Relaxed point defects in MgAlSbSe (R3m)

Each is one defect in a periodic cell, named by the atoms that it adds and removes. Nearby atoms may have rearranged, and its site needn't be the most stable one. Unless it was free, the lattice is the bulk crystal's, which may come from another functional.

One Se vacancy (Al16Mg16Sb16Se15), relaxed in r2SCAN+rVV10:
63
Lattice="8.5809 -4.9542 -6.9929 0 9.9083 -6.9929 17.1617 9.9083 -6.9929" pbc="T T T"
Al 23.6 13.625 -17.648
Sb 21.442 12.379 -16.791
Mg 15.033 8.679 -14.058
Mg 19.291 8.679 -14.058
Mg 17.162 12.367 -14.058
Mg 12.874 4.946 -13.976
Mg 21.449 4.946 -13.976
Mg 8.581 4.954 -13.98
Mg 10.72 8.677 -13.976
Mg 21.454 12.387 -13.995
Mg 15.008 16.102 -13.976
Se 17.162 7.434 -13.166
Se 15.019 11.145 -13.166
Se 19.305 11.145 -13.166
Se 12.878 7.435 -13.13
Se 21.445 7.435 -13.13
Se 17.162 14.854 -13.13
Al 10.723 3.717 -10.655
Al 15.035 3.708 -10.701
Al 19.289 3.708 -10.701
Al 8.581 7.428 -10.655
Al 17.162 7.436 -10.703
Al 15.021 11.144 -10.703
Al 19.303 11.144 -10.703
Al 10.729 11.166 -10.701
Al 12.856 14.85 -10.701
Al 12.864 7.427 -10.65
Al 21.459 7.427 -10.65
Al 17.162 14.871 -10.65
Sb 17.162 2.371 -9.904
Sb 10.634 13.677 -9.904
Sb 12.882 2.471 -9.798
Sb 15.028 6.185 -9.785
Sb 19.296 6.185 -9.785
Sb 8.581 9.92 -9.798
Sb 12.871 9.921 -9.785
Sb 17.162 9.908 -9.79
Sb 15.005 13.618 -9.785
Sb 8.581 2.5 -9.704
Sb 6.455 6.181 -9.704
Sb 10.707 6.181 -9.704
Mg 6.441 -1.232 -6.983
Mg 12.869 2.478 -7.002
Mg 2.154 6.194 -6.983
Mg 8.581 9.906 -7.002
Mg 8.581 2.655 -6.863
Mg 6.59 6.104 -6.863
Mg 10.572 6.104 -6.863
Se 6.459 1.269 -6.167
Se 10.703 1.269 -6.167
Se 4.328 4.959 -6.167
Se 12.833 4.959 -6.167
Se 6.45 8.635 -6.167
Se 10.711 8.635 -6.167
Se 8.581 -2.482 -6.126
Se 2.141 8.672 -6.126
Se 15.021 8.672 -6.126
Al 8.581 4.954 -4.223
Al 6.433 1.258 -3.708
Al 4.306 4.942 -3.708
Sb 6.528 3.769 -2.911
Sb 4.291 0.013 -2.792
Sb 2.157 3.71 -2.792
